Relaxed structures from a DFT study of Ga in place of Al at the 180° domain wall on (10-10) in wurtzite AlN

They can include metastable forms and reference structures, such as a clean host or a free molecule. Learned potentials proposed many of the starting structures, and made any amorphous part.

The defect with the wall at one place (Al107GaN108), relaxed in r2SCAN+rVV10:
216
Lattice="9.9454 0 0 0 9.3111 0 -0.0006 1.5534 24.2525" pbc="T T T"
N 2.723 2.242 0.94
Al 4.643 2.242 0.947
N 7.696 2.242 0.94
Al 9.616 2.242 0.946
N 2.723 5.346 0.94
Al 4.643 5.346 0.947
N 7.696 5.346 0.94
Al 9.616 5.346 0.946
N 2.723 8.45 0.941
Al 4.643 8.449 0.947
N 7.696 8.45 0.94
Al 9.616 8.449 0.946
N 0.254 0.69 1.814
Al 2.142 0.69 1.804
N 5.226 0.69 1.815
Al 7.114 0.69 1.804
N 0.254 3.794 1.813
Al 2.142 3.794 1.803
N 5.226 3.794 1.814
Al 7.114 3.794 1.803
N 0.254 6.898 1.814
Al 2.142 6.898 1.804
N 5.226 6.898 1.815
Al 7.114 6.898 1.804
N 2.732 0.69 3.602
Al 4.627 0.69 3.608
N 7.705 0.69 3.602
Al 9.6 0.69 3.607
N 2.732 3.794 3.602
Al 4.627 3.794 3.608
N 7.705 3.794 3.602
Al 9.6 3.794 3.606
N 2.732 6.898 3.602
Al 4.627 6.898 3.608
N 7.705 6.898 3.602
Al 9.6 6.898 3.607
N 0.246 2.243 4.496
Al 2.145 2.243 4.496
N 5.219 2.242 4.498
Al 7.117 2.243 4.496
N 0.246 5.345 4.496
Al 2.145 5.346 4.496
N 5.219 5.346 4.498
Al 7.117 5.346 4.496
N 0.246 8.45 4.497
Al 2.145 8.45 4.496
N 5.219 8.45 4.499
Al 7.118 8.45 4.496
N 2.732 2.243 6.289
Al 4.63 2.243 6.291
N 7.704 2.243 6.289
Al 9.602 2.244 6.288
N 2.732 5.345 6.289
Al 4.63 5.346 6.291
N 7.704 5.345 6.289
Al 9.602 5.344 6.288
N 2.732 8.45 6.29
Al 4.629 8.45 6.291
N 7.705 8.45 6.289
Al 9.603 8.45 6.289
N 0.245 0.693 7.179
Al 2.143 0.692 7.184
N 5.219 0.691 7.185
Al 7.116 0.691 7.183
N 0.245 3.794 7.185
Al 2.143 3.794 7.184
N 5.218 3.794 7.187
Al 7.115 3.794 7.184
N 0.245 6.895 7.179
Al 2.143 6.897 7.184
N 5.219 6.897 7.185
Al 7.116 6.897 7.183
N 2.734 0.694 8.976
Al 4.629 0.693 8.978
N 7.703 0.69 8.977
Al 9.602 0.695 8.97
N 2.731 3.794 8.978
Al 4.63 3.794 8.98
N 7.704 3.794 8.978
Al 9.603 3.794 8.978
N 2.734 6.894 8.976
Al 4.629 6.895 8.978
N 7.703 6.898 8.977
Al 9.602 6.893 8.971
N 0.261 8.45 9.828
N 0.243 2.242 9.874
Al 2.14 2.243 9.869
N 5.218 2.243 9.875
Al 7.112 2.242 9.868
N 0.243 5.346 9.874
Al 2.14 5.346 9.869
N 5.218 5.346 9.875
Al 7.112 5.346 9.868
Al 2.15 8.45 9.864
N 5.208 8.45 9.871
Al 7.1 8.45 9.86
N 2.74 2.246 11.662
Al 4.625 2.246 11.674
N 7.709 2.242 11.663
Al 9.597 2.249 11.673
N 2.74 5.343 11.662
Al 4.625 5.343 11.674
N 7.709 5.347 11.663
Al 9.597 5.339 11.673
Al 4.625 8.45 11.675
Ga 9.593 8.45 11.672
N 2.735 8.45 11.664
N 7.654 8.45 11.662
N 0.234 3.794 12.54
Al 2.154 3.795 12.533
N 5.21 3.795 12.54
Al 7.129 3.795 12.533
Al 2.165 6.894 12.537
N 5.197 6.895 12.543
Al 7.114 6.892 12.535
Al 2.165 10.006 12.537
N 5.197 10.005 12.543
Al 7.113 10.009 12.535
N 0.251 6.862 12.558
N 0.251 10.038 12.558
Al 0.335 3.795 14.419
N 2.255 3.795 14.412
Al 5.31 3.795 14.419
N 7.23 3.795 14.411
Al 0.343 6.895 14.429
N 2.263 6.899 14.418
Al 5.304 6.898 14.422
N 7.225 6.897 14.411
Al 0.343 10.006 14.429
N 2.263 10.002 14.418
Al 5.304 10.003 14.422
N 7.225 10.003 14.411
Al 2.839 2.245 15.279
N 4.726 2.245 15.29
Al 7.811 2.243 15.276
N 9.699 2.245 15.293
Al 2.839 5.345 15.279
N 4.726 5.344 15.29
Al 7.811 5.347 15.276
N 9.699 5.345 15.293
Al 2.841 8.45 15.281
N 4.727 8.45 15.291
Al 7.809 8.45 15.273
N 9.699 8.45 15.287
Al 0.352 2.244 17.085
N 2.247 2.244 17.078
Al 5.325 2.244 17.083
N 7.22 2.243 17.076
Al 0.352 5.345 17.085
N 2.247 5.346 17.078
Al 5.325 5.346 17.083
N 7.22 5.347 17.076
Al 0.351 8.45 17.083
N 2.246 8.45 17.078
Al 5.326 8.45 17.083
N 7.221 8.45 17.074
Al 2.835 3.795 17.971
N 4.733 3.795 17.974
Al 7.807 3.795 17.97
N 9.705 3.795 17.975
Al 2.834 6.898 17.97
N 4.733 6.899 17.972
Al 7.807 6.899 17.968
N 9.706 6.899 17.973
Al 2.834 10.003 17.97
N 4.733 10.002 17.972
Al 7.807 10.002 17.968
N 9.706 10.002 17.973
Al 0.348 3.795 19.768
N 2.247 3.795 19.765
Al 5.321 3.795 19.767
N 7.219 3.795 19.764
Al 0.348 6.899 19.767
N 2.247 6.899 19.764
Al 5.321 6.899 19.766
N 7.219 6.899 19.763
Al 0.348 10.003 19.767
N 2.247 10.003 19.764
Al 5.321 10.003 19.766
N 7.219 10.003 19.763
Al 2.838 2.243 20.654
N 4.733 2.243 20.66
Al 7.81 2.243 20.653
N 9.705 2.243 20.66
Al 2.838 5.347 20.654
N 4.733 5.347 20.66
Al 7.81 5.347 20.653
N 9.705 5.347 20.66
Al 2.838 8.451 20.653
N 4.733 8.451 20.659
Al 7.81 8.451 20.653
N 9.706 8.451 20.659
N 2.239 2.243 22.448
N 7.212 2.243 22.447
N 2.239 5.347 22.448
N 7.212 5.347 22.447
N 2.239 8.451 22.447
N 7.212 8.451 22.447
Al 0.351 2.243 22.458
Al 5.324 2.243 22.458
Al 0.351 5.347 22.458
Al 5.324 5.347 22.458
Al 0.351 8.451 22.458
Al 5.324 8.451 22.458
Al 2.822 3.795 23.315
N 4.742 3.795 23.321
Al 7.795 3.795 23.315
N 9.714 3.795 23.321
Al 2.822 6.899 23.315
N 4.742 6.899 23.321
Al 7.795 6.899 23.315
N 9.714 6.899 23.321
Al 2.822 10.003 23.315
N 4.742 10.003 23.321
Al 7.795 10.003 23.315
N 9.714 10.003 23.321

The defect with the wall at one place (Al107GaN108), relaxed in r2SCAN+rVV10:
216
Lattice="9.9454 0 0 0 9.3111 0 -0.0006 1.5534 24.2525" pbc="T T T"
N 2.724 2.242 0.94
Al 4.643 2.242 0.946
N 7.696 2.242 0.94
Al 9.616 2.242 0.946
N 2.723 5.346 0.94
Al 4.643 5.346 0.946
N 7.696 5.346 0.94
Al 9.616 5.346 0.946
N 2.723 8.449 0.94
Al 4.643 8.45 0.947
N 7.696 8.449 0.94
Al 9.615 8.449 0.946
N 0.254 0.69 1.814
Al 2.142 0.69 1.803
N 5.226 0.69 1.815
Al 7.114 0.69 1.803
N 0.254 3.794 1.813
Al 2.142 3.794 1.803
N 5.226 3.794 1.814
Al 7.114 3.794 1.803
N 0.254 6.897 1.814
Al 2.142 6.898 1.803
N 5.226 6.898 1.815
Al 7.114 6.898 1.804
N 2.732 0.69 3.602
Al 4.628 0.69 3.608
N 7.705 0.69 3.603
Al 9.6 0.69 3.608
N 2.733 3.794 3.602
Al 4.628 3.794 3.608
N 7.705 3.794 3.602
Al 9.6 3.794 3.606
N 2.732 6.898 3.602
Al 4.627 6.898 3.608
N 7.705 6.898 3.603
Al 9.6 6.898 3.607
N 0.246 2.243 4.497
Al 2.146 2.243 4.496
N 5.219 2.242 4.498
Al 7.118 2.242 4.496
N 0.246 5.345 4.497
Al 2.145 5.346 4.496
N 5.219 5.346 4.498
Al 7.118 5.346 4.496
N 0.246 8.45 4.497
Al 2.145 8.45 4.496
N 5.219 8.45 4.499
Al 7.118 8.45 4.496
N 2.733 2.243 6.289
Al 4.63 2.243 6.29
N 7.705 2.243 6.29
Al 9.602 2.244 6.288
N 2.732 5.345 6.289
Al 4.63 5.346 6.29
N 7.705 5.345 6.29
Al 9.602 5.344 6.288
N 2.732 8.45 6.29
Al 4.63 8.45 6.291
N 7.705 8.45 6.29
Al 9.603 8.45 6.289
N 0.246 0.693 7.18
Al 2.144 0.692 7.184
N 5.219 0.691 7.185
Al 7.117 0.691 7.184
N 0.246 3.794 7.186
Al 2.144 3.794 7.185
N 5.219 3.794 7.186
Al 7.116 3.794 7.186
N 0.246 6.895 7.18
Al 2.144 6.897 7.184
N 5.219 6.897 7.185
Al 7.116 6.897 7.184
N 2.734 0.694 8.976
Al 4.629 0.693 8.976
N 7.704 0.69 8.977
Al 9.602 0.695 8.97
N 2.732 3.794 8.978
Al 4.63 3.794 8.979
N 7.705 3.794 8.978
Al 9.603 3.794 8.978
N 2.734 6.895 8.976
Al 4.629 6.896 8.976
N 7.704 6.898 8.977
Al 9.602 6.893 8.97
N 0.262 8.45 9.83
N 0.244 2.242 9.875
Al 2.143 2.243 9.874
N 5.219 2.243 9.875
Al 7.116 2.242 9.874
N 0.244 5.346 9.875
Al 2.143 5.346 9.874
N 5.219 5.346 9.874
Al 7.116 5.346 9.873
Al 2.153 8.45 9.87
N 5.209 8.45 9.87
Al 7.103 8.45 9.866
N 2.734 2.245 11.665
Al 4.63 2.245 11.668
N 7.703 2.242 11.667
Al 9.602 2.249 11.669
N 2.735 5.343 11.665
Al 4.631 5.343 11.668
N 7.703 5.347 11.667
Al 9.603 5.34 11.669
Al 4.631 8.45 11.669
N 2.731 8.45 11.667
N 7.646 8.451 11.666
Ga 9.596 8.45 11.669
N 0.246 3.794 12.565
Al 2.141 3.795 12.558
N 5.219 3.794 12.565
Al 7.114 3.794 12.559
N 0.262 6.861 12.588
Al 2.151 6.895 12.561
N 5.208 6.895 12.566
Al 7.101 6.892 12.562
N 0.262 10.039 12.587
Al 2.151 10.005 12.561
N 5.208 10.005 12.566
Al 7.1 10.008 12.563
N 2.739 3.795 14.353
Al 4.627 3.795 14.364
N 7.713 3.794 14.353
Al 9.601 3.795 14.366
N 2.741 6.898 14.358
Al 4.627 6.897 14.368
N 7.71 6.898 14.353
Al 9.599 6.894 14.373
N 2.741 10.003 14.358
Al 4.626 10.003 14.368
N 7.711 10.003 14.352
Al 9.599 10.006 14.373
N 0.235 2.246 15.235
Al 2.155 2.244 15.224
N 5.21 2.244 15.229
Al 7.129 2.244 15.223
N 0.236 5.343 15.235
Al 2.155 5.346 15.224
N 5.21 5.345 15.229
Al 7.129 5.345 15.223
N 0.235 8.45 15.229
Al 2.155 8.45 15.222
N 5.21 8.45 15.228
Al 7.129 8.45 15.221
Al 0.337 2.244 17.111
N 2.257 2.244 17.102
Al 5.309 2.243 17.108
N 7.229 2.243 17.101
Al 0.337 5.346 17.111
N 2.257 5.346 17.102
Al 5.309 5.347 17.107
N 7.229 5.346 17.101
Al 0.336 8.45 17.108
N 2.256 8.45 17.101
Al 5.309 8.45 17.107
N 7.229 8.45 17.1
Al 2.838 3.795 17.965
N 4.726 3.795 17.975
Al 7.811 3.795 17.964
N 9.698 3.795 17.979
Al 2.838 6.899 17.964
N 4.726 6.899 17.975
Al 7.811 6.899 17.963
N 9.698 6.899 17.976
Al 2.838 10.002 17.963
N 4.726 10.002 17.975
Al 7.811 10.002 17.963
N 9.698 10.002 17.976
Al 0.35 3.795 19.773
N 2.247 3.795 19.764
Al 5.323 3.795 19.771
N 7.219 3.795 19.763
Al 0.35 6.899 19.771
N 2.247 6.899 19.763
Al 5.323 6.899 19.77
N 7.219 6.899 19.763
Al 0.35 10.002 19.771
N 2.247 10.002 19.763
Al 5.323 10.002 19.77
N 7.219 10.003 19.763
Al 2.837 2.243 20.652
N 4.733 2.243 20.659
Al 7.809 2.243 20.652
N 9.705 2.243 20.66
Al 2.836 5.347 20.652
N 4.733 5.347 20.659
Al 7.809 5.347 20.651
N 9.705 5.347 20.66
Al 2.836 8.451 20.651
N 4.733 8.451 20.659
Al 7.809 8.451 20.651
N 9.705 8.451 20.66
N 2.239 2.243 22.447
N 7.212 2.243 22.447
N 2.239 5.347 22.447
N 7.212 5.347 22.447
N 2.239 8.451 22.447
N 7.212 8.451 22.447
Al 0.351 2.243 22.459
Al 5.324 2.243 22.459
Al 0.351 5.347 22.459
Al 5.324 5.347 22.459
Al 0.352 8.451 22.459
Al 5.324 8.451 22.459
Al 2.822 3.795 23.315
N 4.742 3.795 23.321
Al 7.794 3.795 23.314
N 9.715 3.795 23.321
Al 2.822 6.899 23.315
N 4.742 6.899 23.321
Al 7.794 6.899 23.314
N 9.715 6.899 23.321
Al 2.822 10.003 23.315
N 4.742 10.003 23.321
Al 7.795 10.003 23.314
N 9.715 10.003 23.321
